Relaxed point defects in HfRhSi (Pnma)

Each is one defect in a periodic cell, named by the atoms that it adds and removes. Nearby atoms may have rearranged, and its site needn't be the most stable one. Unless it was free, the lattice is the bulk crystal's, which may come from another functional.

Yb in place of one Hf atom (Hf15Rh16Si16Yb), relaxed in r2SCAN:
48
Lattice="-6.4908 0 7.4075 -6.4908 0 -7.4075 6.4908 -7.7982 0" pbc="T T T"
Si -1.819 -4.838 -6.539
Yb 0.122 -6.82 -6.023
Hf -3.114 -2.903 -5.061
Si -5.015 -1.002 -4.556
Rh -0.982 -4.83 -4.19
Rh -7.473 -1.013 -4.189
Rh 1.017 -6.821 -3.189
Rh -5.524 -2.933 -3.201
Si -1.429 -6.821 -2.865
Si -7.957 -2.928 -2.828
Si -1.466 -2.914 -2.829
Hf -3.357 -4.868 -2.347
Hf -9.848 -0.974 -2.346
Hf -3.376 -0.956 -2.333
Hf -6.613 -4.855 -1.381
Hf -0.126 -4.877 -1.364
Hf -6.616 -0.966 -1.364
Si -4.654 -6.82 -0.886
Si -4.705 -2.918 -0.87
Si 1.775 -6.821 -0.839
Rh -2.268 -6.821 -0.51
Rh 4.236 -6.821 -0.472
Rh -8.761 -2.918 -0.497
Rh -2.269 -2.924 -0.496
Rh -4.207 -4.865 0.471
Rh 2.275 -4.86 0.485
Rh -10.698 -0.978 0.47
Rh -4.215 -0.983 0.486
Si -1.769 -4.879 0.863
Si -8.26 -0.964 0.864
Si -1.82 -1.005 0.87
Hf 0.129 -6.821 1.372
Hf -6.352 -2.898 1.372
Hf 0.139 -2.946 1.373
Hf -3.105 -6.82 2.341
Hf 3.371 -6.819 2.334
Hf -3.114 -2.941 2.346
Si 1.477 -4.878 2.842
Si -5.014 -0.965 2.841
Si -5.015 -4.841 2.852
Rh -0.963 -4.872 3.223
Rh -7.454 -0.97 3.224
Rh 0.974 -6.821 4.216
Rh -5.524 -2.909 4.207
Si -1.469 -6.82 4.577
Hf -3.375 -4.887 5.074
Hf -6.615 -0.986 6.026
Si -4.705 -2.925 6.536
